Relaxed structures from a DFT study of S on Cu's site at the 1/2⟨110⟩ edge dislocation in Cu (Fm-3m)

They can include metastable forms and reference structures, such as a clean host or a free molecule. Learned potentials proposed many of the starting structures, and made any amorphous part.

The defect in the dipole's cell (Cu743S), relaxed in PBEsol with the first 502 atoms held:
744
Lattice="39.2928 0 0 0.0652 24.6673 2.1821 0 0 8.7284" pbc="T T T"
Cu 5.089 1.185 0.643
Cu 7.713 1.241 0.63
Cu 12.999 1.242 0.629
Cu 15.63 1.194 0.639
Cu 10.354 1.254 0.627
Cu 18.799 7.198 0.646
Cu 26.096 0.787 0.714
Cu 23.487 0.863 0.704
Cu 20.872 0.974 0.684
Cu 2.47 1.083 0.664
Cu 18.251 1.096 0.66
Cu 4.413 7.314 0.707
Cu 16.393 7.328 0.745
Cu 6.801 7.376 0.841
Cu 14.007 7.36 0.882
Cu 9.194 7.347 0.952
Cu 11.606 7.337 0.968
Cu 11.69 3.262 1.247
Cu 1.09 3.043 1.344
Cu 19.637 3.057 1.338
Cu 3.714 3.163 1.313
Cu 6.355 3.248 1.277
Cu 14.358 3.248 1.267
Cu 17.007 3.177 1.303
Cu 9.016 3.266 1.251
Cu 25.071 9.005 1.345
Cu 27.552 8.967 1.328
Cu 27.433 2.8 1.384
Cu 30.016 2.782 1.385
Cu 32.599 2.797 1.386
Cu 35.184 2.846 1.381
Cu 22.25 2.94 1.364
Cu 24.846 2.852 1.379
Cu 37.776 2.931 1.367
Cu 22.6 9.085 1.366
Cu 0.648 9.191 1.385
Cu 20.147 9.207 1.397
Cu 3.089 9.328 1.43
Cu 17.708 9.346 1.448
Cu 22.742 15.31 1.433
Cu 5.526 9.432 1.498
Cu 15.269 9.433 1.52
Cu 20.303 15.45 1.482
Cu 5.437 15.64 1.531
Cu 15.375 15.643 1.532
Cu 17.848 15.568 1.511
Cu 7.921 15.679 1.546
Cu 12.893 15.679 1.548
Cu 10.399 9.442 1.607
Cu 12.832 9.444 1.587
Cu 7.966 9.455 1.571
Cu 10.407 15.689 1.554
Cu 10.356 5.27 1.825
Cu 13.034 5.269 1.841
Cu 4.961 5.233 1.935
Cu 15.742 5.24 1.909
Cu 7.671 5.276 1.856
Cu 21.044 5.02 2.031
Cu 38.989 5.01 2.039
Cu 2.3 5.124 2.001
Cu 18.425 5.138 1.986
Cu 28.745 4.833 2.072
Cu 31.298 4.831 2.073
Cu 23.625 4.925 2.056
Cu 26.189 4.862 2.068
Cu 33.853 4.858 2.071
Cu 36.414 4.918 2.061
Cu 23.883 11.112 2.106
Cu 21.429 11.22 2.137
Cu 18.982 11.357 2.171
Cu 4.266 11.46 2.203
Cu 6.72 11.522 2.248
Cu 16.533 11.468 2.212
Cu 21.652 17.459 2.234
Cu 24.803 23.457 2.235
Cu 22.181 23.559 2.213
Cu 19.561 23.681 2.189
Cu 3.9 23.779 2.171
Cu 16.947 23.789 2.17
Cu 6.506 23.856 2.16
Cu 9.114 23.892 2.158
Cu 11.727 23.894 2.159
Cu 14.338 23.862 2.16
Cu 9.175 11.532 2.286
Cu 11.625 11.528 2.291
Cu 14.078 11.518 2.26
Cu 19.193 17.585 2.266
Cu 6.636 17.729 2.274
Cu 14.188 17.732 2.275
Cu 16.699 17.677 2.273
Cu 9.154 17.755 2.276
Cu 11.671 17.755 2.277
Cu 3.779 1.138 2.835
Cu 6.399 1.22 2.817
Cu 14.316 1.224 2.814
Cu 16.941 1.15 2.831
Cu 9.031 1.251 2.81
Cu 11.678 1.251 2.809
Cu 24.998 6.94 2.784
Cu 27.512 6.899 2.781
Cu 30.03 6.886 2.78
Cu 32.547 6.896 2.782
Cu 35.064 6.934 2.784
Cu 22.495 7.017 2.787
Cu 37.572 7.008 2.784
Cu 0.765 7.115 2.794
Cu 20.02 7.13 2.805
Cu 3.209 7.248 2.841
Cu 24.791 0.82 2.893
Cu 27.4 0.765 2.898
Cu 22.18 0.915 2.877
Cu 1.16 1.023 2.858
Cu 19.562 1.036 2.854
Cu 17.591 7.269 2.869
Cu 22.69 13.235 2.871
Cu 20.244 13.369 2.907
Cu 17.794 13.494 2.938
Cu 5.608 7.36 2.953
Cu 15.2 7.36 2.996
Cu 5.47 13.57 2.965
Cu 7.936 13.607 2.993
Cu 10.403 13.612 3.007
Cu 12.869 13.604 2.997
Cu 15.334 13.572 2.97
Cu 20.692 19.578 3.042
Cu 18.099 19.684 3.009
Cu 5.306 19.753 2.991
Cu 7.864 19.8 2.985
Cu 10.417 19.815 2.985
Cu 12.971 19.803 2.987
Cu 15.529 19.76 2.993
Cu 12.81 7.347 3.118
Cu 7.995 7.365 3.088
Cu 23.334 19.458 3.099
Cu 10.399 7.336 3.155
Cu 7.683 3.263 3.444
Cu 10.353 3.264 3.428
Cu 13.026 3.259 3.437
Cu 20.946 2.996 3.534
Cu 39.077 2.984 3.539
Cu 2.4 3.104 3.512
Cu 18.324 3.12 3.504
Cu 5.032 3.214 3.477
Cu 15.685 3.222 3.467
Cu 23.833 9.04 3.537
Cu 26.311 8.982 3.518
Cu 26.14 2.821 3.565
Cu 28.725 2.787 3.567
Cu 31.308 2.786 3.568
Cu 33.891 2.817 3.567
Cu 23.549 2.892 3.555
Cu 36.479 2.884 3.558
Cu 21.371 9.142 3.562
Cu 1.87 9.259 3.587
Cu 18.926 9.278 3.602
Cu 4.307 9.389 3.643
Cu 21.523 15.38 3.643
Cu 14.05 9.445 3.74
Cu 16.489 9.4 3.664
Cu 6.747 9.452 3.719
Cu 19.077 15.513 3.68
Cu 16.613 15.611 3.704
Cu 6.678 15.664 3.721
Cu 9.164 15.687 3.733
Cu 11.65 15.686 3.735
Cu 14.135 15.665 3.723
Cu 22.108 21.536 3.732
Cu 19.487 21.659 3.703
Cu 3.956 21.751 3.683
Cu 6.545 21.821 3.673
Cu 14.296 21.827 3.674
Cu 16.885 21.76 3.683
Cu 9.128 21.856 3.671
Cu 11.711 21.858 3.672
Cu 9.183 9.448 3.778
Cu 11.615 9.441 3.786
Cu 9.018 5.274 4.016
Cu 11.693 5.269 4.009
Cu 17.093 5.196 4.133
Cu 6.315 5.265 4.074
Cu 14.385 5.262 4.051
Cu 24.909 4.889 4.246
Cu 35.132 4.884 4.25
Cu 22.338 4.968 4.228
Cu 37.699 4.961 4.234
Cu 0.993 5.065 4.204
Cu 19.741 5.077 4.194
Cu 3.622 5.183 4.154
Cu 27.468 4.844 4.253
Cu 30.021 4.828 4.255
Cu 32.575 4.841 4.255
Cu 25.114 11.077 4.273
Cu 22.654 11.16 4.304
Cu 20.205 11.288 4.336
Cu 5.203 23.822 4.347
Cu 15.642 23.831 4.346
Cu 7.809 23.879 4.34
Cu 10.42 23.897 4.341
Cu 13.033 23.882 4.341
Cu 3.041 11.406 4.365
Cu 17.758 11.419 4.373
Cu 5.492 11.499 4.407
Cu 15.305 11.501 4.418
Cu 22.862 17.388 4.38
Cu 20.428 17.526 4.438
Cu 23.492 23.503 4.407
Cu 20.87 23.62 4.383
Cu 2.595 23.727 4.363
Cu 18.253 23.739 4.361
Cu 7.948 11.531 4.452
Cu 10.4 11.53 4.475
Cu 12.851 11.526 4.461
Cu 17.949 17.636 4.453
Cu 5.379 17.704 4.455
Cu 7.895 17.745 4.457
Cu 12.93 17.747 4.459
Cu 15.445 17.709 4.456
Cu 10.413 17.758 4.459
Cu 20.872 0.974 5.048
Cu 2.47 1.083 5.029
Cu 18.251 1.096 5.024
Cu 5.089 1.185 5.007
Cu 7.713 1.241 4.994
Cu 12.999 1.242 4.993
Cu 15.63 1.194 5.003
Cu 10.354 1.254 4.991
Cu 26.254 6.915 4.964
Cu 28.771 6.889 4.962
Cu 31.288 6.888 4.963
Cu 33.806 6.911 4.966
Cu 23.744 6.974 4.967
Cu 36.32 6.966 4.966
Cu 21.253 7.069 4.975
Cu 38.819 7.058 4.969
Cu 1.993 7.179 4.992
Cu 18.799 7.198 5.011
Cu 23.916 13.183 5.031
Cu 26.096 0.787 5.079
Cu 23.487 0.863 5.068
Cu 4.413 7.314 5.071
Cu 16.393 7.328 5.109
Cu 21.467 13.3 5.072
Cu 19.02 13.436 5.105
Cu 4.239 13.533 5.133
Cu 16.565 13.54 5.136
Cu 6.801 7.376 5.206
Cu 14.007 7.36 5.246
Cu 6.703 13.594 5.162
Cu 9.17 13.612 5.185
Cu 11.636 13.61 5.187
Cu 14.101 13.593 5.167
Cu 22.005 19.517 5.248
Cu 19.391 19.634 5.205
Cu 16.812 19.727 5.182
Cu 6.586 19.781 5.169
Cu 9.141 19.811 5.166
Cu 11.694 19.812 5.167
Cu 14.249 19.785 5.171
Cu 9.194 7.347 5.316
Cu 11.606 7.337 5.332
Cu 6.355 3.248 5.641
Cu 14.358 3.248 5.632
Cu 9.016 3.266 5.615
Cu 11.69 3.262 5.612
Cu 27.433 2.8 5.749
Cu 35.184 2.846 5.746
Cu 22.25 2.94 5.728
Cu 24.846 2.852 5.743
Cu 37.776 2.931 5.731
Cu 1.09 3.043 5.708
Cu 19.637 3.057 5.702
Cu 3.714 3.163 5.677
Cu 17.007 3.177 5.668
Cu 25.071 9.005 5.709
Cu 27.552 8.967 5.693
Cu 22.6 9.085 5.73
Cu 30.016 2.782 5.75
Cu 32.599 2.797 5.75
Cu 0.648 9.191 5.75
Cu 20.147 9.207 5.761
Cu 3.089 9.328 5.794
Cu 17.708 9.346 5.812
Cu 22.742 15.31 5.798
Cu 20.303 15.45 5.846
Cu 5.526 9.432 5.862
Cu 15.269 9.433 5.884
Cu 7.966 9.455 5.936
Cu 5.437 15.64 5.896
Cu 15.375 15.643 5.896
Cu 17.848 15.568 5.875
Cu 7.921 15.679 5.91
Cu 10.407 15.689 5.918
Cu 12.893 15.679 5.912
Cu 23.424 21.477 5.933
Cu 20.795 21.598 5.898
Cu 18.184 21.713 5.874
Cu 5.251 21.791 5.859
Cu 7.837 21.843 5.854
Cu 13.003 21.847 5.855
Cu 15.589 21.798 5.86
Cu 10.42 21.861 5.854
Cu 10.399 9.442 5.971
Cu 12.832 9.444 5.951
Cu 7.671 5.276 6.22
Cu 10.356 5.27 6.189
Cu 13.034 5.268 6.205
Cu 18.425 5.138 6.35
Cu 4.961 5.233 6.299
Cu 15.742 5.24 6.273
Cu 28.745 4.833 6.436
Cu 31.298 4.831 6.437
Cu 23.625 4.925 6.421
Cu 26.189 4.862 6.432
Cu 33.853 4.858 6.435
Cu 36.414 4.918 6.425
Cu 21.044 5.02 6.395
Cu 38.989 5.01 6.403
Cu 2.3 5.124 6.365
Cu 23.883 11.112 6.471
Cu 21.429 11.22 6.501
Cu 18.982 11.357 6.535
Cu 3.9 23.779 6.536
Cu 16.947 23.789 6.534
Cu 6.506 23.856 6.524
Cu 9.114 23.892 6.523
Cu 11.727 23.894 6.523
Cu 14.338 23.862 6.525
Cu 4.266 11.46 6.567
Cu 6.72 11.522 6.612
Cu 9.175 11.532 6.65
Cu 14.078 11.518 6.624
Cu 16.533 11.468 6.577
Cu 21.652 17.459 6.599
Cu 19.193 17.585 6.631
Cu 6.636 17.729 6.638
Cu 14.188 17.732 6.639
Cu 16.699 17.677 6.637
Cu 9.154 17.755 6.641
Cu 11.671 17.755 6.642
Cu 24.803 23.457 6.599
Cu 22.181 23.559 6.577
Cu 19.561 23.681 6.553
Cu 11.625 11.528 6.655
Cu 24.998 6.94 7.148
Cu 27.512 6.899 7.145
Cu 30.03 6.886 7.144
Cu 32.547 6.896 7.146
Cu 35.064 6.934 7.148
Cu 37.572 7.008 7.148
Cu 22.18 0.915 7.241
Cu 1.16 1.023 7.222
Cu 19.562 1.036 7.218
Cu 3.779 1.138 7.199
Cu 6.399 1.22 7.181
Cu 14.316 1.224 7.178
Cu 16.941 1.15 7.195
Cu 9.031 1.251 7.173
Cu 11.678 1.251 7.173
Cu 22.495 7.017 7.151
Cu 0.765 7.115 7.157
Cu 20.02 7.13 7.168
Cu 3.209 7.248 7.204
Cu 17.591 7.269 7.233
Cu 22.69 13.235 7.235
Cu 24.791 0.82 7.256
Cu 27.4 0.765 7.262
Cu 5.608 7.36 7.316
Cu 20.244 13.369 7.271
Cu 17.794 13.494 7.303
Cu 5.47 13.57 7.33
Cu 15.334 13.572 7.334
Cu 7.864 19.8 7.349
Cu 10.417 19.815 7.349
Cu 15.2 7.36 7.36
Cu 7.936 13.607 7.357
Cu 10.403 13.612 7.371
Cu 12.869 13.604 7.362
Cu 20.692 19.578 7.406
Cu 18.099 19.684 7.374
Cu 5.306 19.753 7.355
Cu 12.971 19.803 7.351
Cu 15.529 19.76 7.357
Cu 10.399 7.336 7.519
Cu 12.809 7.347 7.482
Cu 7.995 7.365 7.452
Cu 23.334 19.458 7.463
Cu 5.032 3.214 7.841
Cu 15.685 3.222 7.83
Cu 7.683 3.263 7.808
Cu 10.353 3.264 7.792
Cu 13.026 3.259 7.801
Cu 26.14 2.821 7.929
Cu 28.725 2.787 7.931
Cu 31.308 2.786 7.932
Cu 33.891 2.817 7.931
Cu 23.549 2.892 7.919
Cu 36.479 2.884 7.921
Cu 20.946 2.996 7.898
Cu 39.077 2.984 7.902
Cu 2.4 3.104 7.875
Cu 18.324 3.12 7.868
Cu 23.833 9.04 7.901
Cu 26.311 8.982 7.882
Cu 21.371 9.142 7.926
Cu 1.87 9.259 7.951
Cu 18.926 9.278 7.965
Cu 4.307 9.389 8.007
Cu 16.489 9.4 8.028
Cu 21.523 15.379 8.007
Cu 19.077 15.513 8.045
Cu 3.956 21.751 8.048
Cu 6.545 21.821 8.037
Cu 14.296 21.827 8.038
Cu 16.885 21.76 8.048
Cu 9.128 21.856 8.036
Cu 11.711 21.858 8.036
Cu 9.183 9.448 8.142
Cu 14.05 9.445 8.104
Cu 6.747 9.452 8.083
Cu 16.613 15.611 8.069
Cu 6.678 15.664 8.086
Cu 9.164 15.687 8.098
Cu 11.65 15.686 8.099
Cu 14.135 15.665 8.088
Cu 22.108 21.536 8.097
Cu 19.487 21.659 8.067
Cu 11.615 9.441 8.15
Cu 6.315 5.265 8.438
Cu 9.018 5.274 8.38
Cu 11.693 5.269 8.373
Cu 14.385 5.262 8.414
Cu 3.622 5.183 8.518
Cu 17.093 5.196 8.497
Cu 27.468 4.844 8.616
Cu 30.021 4.828 8.618
Cu 32.575 4.841 8.619
Cu 24.909 4.889 8.609
Cu 35.132 4.884 8.613
Cu 22.338 4.968 8.592
Cu 37.699 4.961 8.597
Cu 0.993 5.065 8.568
Cu 19.741 5.077 8.558
Cu 25.114 11.077 8.637
Cu 22.654 11.16 8.668
Cu 20.205 11.288 8.699
Cu 3.041 11.406 8.729
Cu 17.758 11.419 8.737
Cu 22.862 17.388 8.744
Cu 20.87 23.62 8.748
Cu 2.595 23.727 8.727
Cu 18.253 23.739 8.725
Cu 5.203 23.822 8.711
Cu 15.642 23.831 8.711
Cu 7.809 23.879 8.705
Cu 10.42 23.897 8.706
Cu 13.033 23.882 8.706
Cu 5.492 11.499 8.771
Cu 7.948 11.531 8.816
Cu 10.4 11.53 8.839
Cu 12.851 11.526 8.825
Cu 15.305 11.501 8.782
Cu 20.428 17.526 8.803
Cu 17.949 17.636 8.818
Cu 5.379 17.704 8.82
Cu 7.895 17.745 8.822
Cu 12.93 17.747 8.823
Cu 15.445 17.709 8.821
Cu 10.413 17.758 8.824
Cu 23.492 23.503 8.771
Cu 26.254 6.915 9.328
Cu 28.771 6.889 9.326
Cu 31.288 6.888 9.327
Cu 33.806 6.911 9.329
Cu 23.744 6.974 9.331
Cu 36.32 6.966 9.33
Cu 21.253 7.069 9.338
Cu 38.819 7.058 9.332
Cu 1.993 7.179 9.356
Cu 23.916 13.183 9.396
Cu 21.467 13.3 9.436
Cu 19.02 13.436 9.47
Cu 4.239 13.533 9.498
Cu 16.565 13.54 9.501
Cu 6.703 13.594 9.527
Cu 9.17 13.612 9.549
Cu 14.101 13.593 9.532
Cu 16.812 19.727 9.546
Cu 6.586 19.781 9.534
Cu 9.141 19.811 9.531
Cu 11.694 19.812 9.532
Cu 14.249 19.785 9.536
Cu 11.636 13.61 9.552
Cu 22.005 19.517 9.613
Cu 19.391 19.634 9.57
Cu 18.184 21.713 10.239
Cu 5.251 21.791 10.224
Cu 7.837 21.843 10.218
Cu 13.003 21.847 10.22
Cu 15.589 21.798 10.224
Cu 10.42 21.861 10.219
Cu 23.424 21.477 10.297
Cu 20.795 21.598 10.263
Cu 31.321 0.749 0.714
Cu 28.707 0.751 0.715
Cu 33.926 0.782 0.713
Cu 36.532 0.856 0.703
Cu 39.146 0.965 0.686
Cu 30.038 8.955 1.321
Cu 32.524 8.96 1.329
Cu 35.009 8.995 1.343
Cu 37.483 9.075 1.359
Cu 25.18 15.216 1.361
Cu 34.928 15.178 1.377
Cu 37.358 15.308 1.442
Cu 0.506 15.442 1.488
Cu 2.963 15.56 1.513
Cu 28.859 17.307 1.907
Cu 31.267 17.302 1.903
Cu 26.456 17.282 2.006
S 33.625 17.396 1.97
Cu 28.81 11.032 2.053
Cu 31.278 11.028 2.055
Cu 33.745 11.039 2.078
Cu 26.346 11.054 2.075
Cu 36.21 11.098 2.105
Cu 38.667 11.207 2.131
Cu 24.066 17.326 2.143
Cu 1.819 11.342 2.164
Cu 36.008 17.323 2.167
Cu 38.434 17.457 2.246
Cu 27.429 23.407 2.246
Cu 30.076 23.39 2.245
Cu 32.722 23.396 2.238
Cu 35.342 23.454 2.229
Cu 37.968 23.557 2.212
Cu 1.29 23.671 2.191
Cu 1.617 17.575 2.27
Cu 4.121 17.669 2.273
Cu 25.142 13.149 2.825
Cu 27.596 13.119 2.78
Cu 30.046 13.108 2.765
Cu 32.499 13.104 2.787
Cu 34.958 13.129 2.832
Cu 30.017 0.746 2.895
Cu 32.625 0.76 2.898
Cu 35.229 0.814 2.89
Cu 37.836 0.906 2.876
Cu 37.412 13.221 2.872
Cu 0.562 13.358 2.906
Cu 3.011 13.484 2.937
Cu 0.157 19.569 3.036
Cu 2.742 19.673 3.007
Cu 36.825 19.454 3.081
Cu 26.031 19.384 3.177
Cu 28.719 19.377 3.226
Cu 31.355 19.389 3.244
Cu 34.13 19.367 3.165
Cu 28.794 8.957 3.505
Cu 31.281 8.954 3.506
Cu 33.767 8.972 3.518
Cu 36.248 9.028 3.534
Cu 33.709 15.147 3.54
Cu 26.397 15.2 3.505
Cu 28.831 15.199 3.456
Cu 31.258 15.183 3.467
Cu 38.715 9.129 3.553
Cu 36.155 15.232 3.599
Cu 23.959 15.253 3.582
Cu 38.586 15.372 3.65
Cu 1.737 15.504 3.685
Cu 4.2 15.605 3.705
Cu 38.042 21.532 3.729
Cu 1.361 21.65 3.702
Cu 24.743 21.43 3.77
Cu 27.395 21.389 3.799
Cu 30.056 21.395 3.812
Cu 32.75 21.366 3.781
Cu 35.401 21.416 3.753
Cu 27.646 17.293 4.13
Cu 30.058 17.307 4.077
Cu 32.476 17.273 4.126
Cu 27.578 11.04 4.244
Cu 30.044 11.027 4.234
Cu 32.511 11.03 4.246
Cu 34.978 11.062 4.273
Cu 37.439 11.146 4.301
Cu 0.596 11.274 4.329
Cu 25.256 17.288 4.258
Cu 34.869 17.256 4.324
Cu 37.244 17.385 4.399
Cu 0.391 17.518 4.444
Cu 26.113 23.427 4.425
Cu 28.747 23.401 4.431
Cu 31.404 23.388 4.423
Cu 34.031 23.416 4.416
Cu 36.651 23.494 4.399
Cu 39.274 23.612 4.383
Cu 2.874 17.626 4.454
Cu 39.145 0.964 5.05
Cu 26.37 13.128 4.983
Cu 28.821 13.113 4.95
Cu 31.271 13.104 4.956
Cu 33.728 13.102 4.998
Cu 36.186 13.164 5.038
Cu 31.321 0.749 5.079
Cu 28.707 0.752 5.079
Cu 33.927 0.781 5.077
Cu 36.532 0.857 5.067
Cu 38.631 13.291 5.071
Cu 1.785 13.425 5.105
Cu 38.146 19.512 5.237
Cu 1.453 19.624 5.201
Cu 4.026 19.718 5.18
Cu 24.678 19.411 5.32
Cu 35.477 19.406 5.303
Cu 27.383 19.375 5.39
Cu 30.052 19.377 5.417
Cu 32.749 19.366 5.384
Cu 30.045 15.198 5.636
Cu 30.037 8.952 5.686
Cu 32.524 8.96 5.693
Cu 35.009 8.995 5.708
Cu 37.484 9.073 5.724
Cu 25.179 15.216 5.726
Cu 27.615 15.198 5.655
Cu 32.481 15.184 5.662
Cu 34.927 15.193 5.74
Cu 37.364 15.303 5.811
Cu 0.509 15.443 5.851
Cu 2.964 15.559 5.878
Cu 36.724 21.475 5.919
Cu 0.057 21.593 5.896
Cu 2.661 21.704 5.874
Cu 26.067 21.399 5.969
Cu 28.729 21.387 5.99
Cu 31.408 21.379 5.979
Cu 34.075 21.392 5.952
Cu 28.843 17.304 6.273
Cu 31.256 17.305 6.256
Cu 28.811 11.033 6.418
Cu 31.276 11.024 6.42
Cu 33.745 11.038 6.443
Cu 26.345 11.054 6.439
Cu 26.446 17.281 6.371
Cu 33.653 17.266 6.381
Cu 36.21 11.094 6.471
Cu 38.665 11.208 6.496
Cu 1.818 11.342 6.529
Cu 24.061 17.325 6.508
Cu 36.04 17.322 6.545
Cu 38.457 17.454 6.609
Cu 1.628 17.576 6.635
Cu 4.125 17.67 6.637
Cu 27.429 23.407 6.611
Cu 30.076 23.392 6.608
Cu 32.719 23.396 6.606
Cu 35.343 23.454 6.59
Cu 37.964 23.554 6.573
Cu 1.29 23.671 6.555
Cu 27.596 13.118 7.145
Cu 30.047 13.111 7.129
Cu 32.497 13.103 7.148
Cu 37.838 0.907 7.241
Cu 25.142 13.148 7.19
Cu 34.957 13.129 7.194
Cu 37.409 13.225 7.236
Cu 30.014 0.746 7.261
Cu 32.624 0.761 7.261
Cu 35.229 0.816 7.256
Cu 0.56 13.36 7.272
Cu 3.011 13.484 7.302
Cu 36.832 19.459 7.432
Cu 0.16 19.569 7.398
Cu 2.741 19.674 7.371
Cu 26.033 19.384 7.543
Cu 34.121 19.381 7.525
Cu 28.721 19.376 7.588
Cu 31.392 19.378 7.581
Cu 28.83 15.2 7.819
Cu 31.264 15.193 7.823
Cu 28.795 8.957 7.87
Cu 31.281 8.954 7.871
Cu 33.767 8.973 7.883
Cu 36.247 9.028 7.899
Cu 38.715 9.129 7.917
Cu 26.398 15.2 7.87
Cu 33.699 15.174 7.872
Cu 23.959 15.253 7.947
Cu 36.141 15.242 7.96
Cu 38.579 15.376 8.016
Cu 1.733 15.505 8.049
Cu 4.198 15.606 8.07
Cu 24.743 21.43 8.133
Cu 35.407 21.433 8.109
Cu 38.041 21.536 8.089
Cu 1.361 21.65 8.067
Cu 27.397 21.388 8.164
Cu 30.066 21.385 8.17
Cu 32.746 21.375 8.153
Cu 30.047 17.31 8.435
Cu 32.436 17.288 8.448
Cu 27.642 17.293 8.494
Cu 27.579 11.041 8.609
Cu 30.045 11.031 8.597
Cu 32.511 11.033 8.611
Cu 34.977 11.065 8.639
Cu 25.255 17.288 8.623
Cu 34.834 17.278 8.642
Cu 37.439 11.149 8.664
Cu 0.596 11.275 8.694
Cu 39.274 23.613 8.747
Cu 37.234 17.394 8.763
Cu 0.386 17.518 8.81
Cu 2.871 17.626 8.82
Cu 26.114 23.426 8.789
Cu 28.75 23.397 8.793
Cu 31.399 23.39 8.79
Cu 34.033 23.419 8.783
Cu 36.654 23.501 8.765
Cu 26.37 13.128 9.348
Cu 28.822 13.116 9.314
Cu 31.272 13.109 9.317
Cu 33.727 13.115 9.354
Cu 36.186 13.168 9.398
Cu 38.632 13.292 9.437
Cu 1.785 13.425 9.469
Cu 4.026 19.717 9.544
Cu 35.557 19.445 9.621
Cu 38.154 19.517 9.598
Cu 1.453 19.624 9.566
Cu 24.678 19.412 9.684
Cu 32.732 19.39 9.735
Cu 27.386 19.376 9.754
Cu 30.059 19.376 9.773
Cu 27.619 15.199 10.022
Cu 30.053 15.201 9.995
Cu 32.484 15.173 10.033
Cu 2.661 21.703 10.238
Cu 26.067 21.4 10.332
Cu 34.091 21.382 10.314
Cu 36.736 21.489 10.293
Cu 0.058 21.594 10.262
Cu 28.73 21.385 10.352
Cu 31.406 21.378 10.35
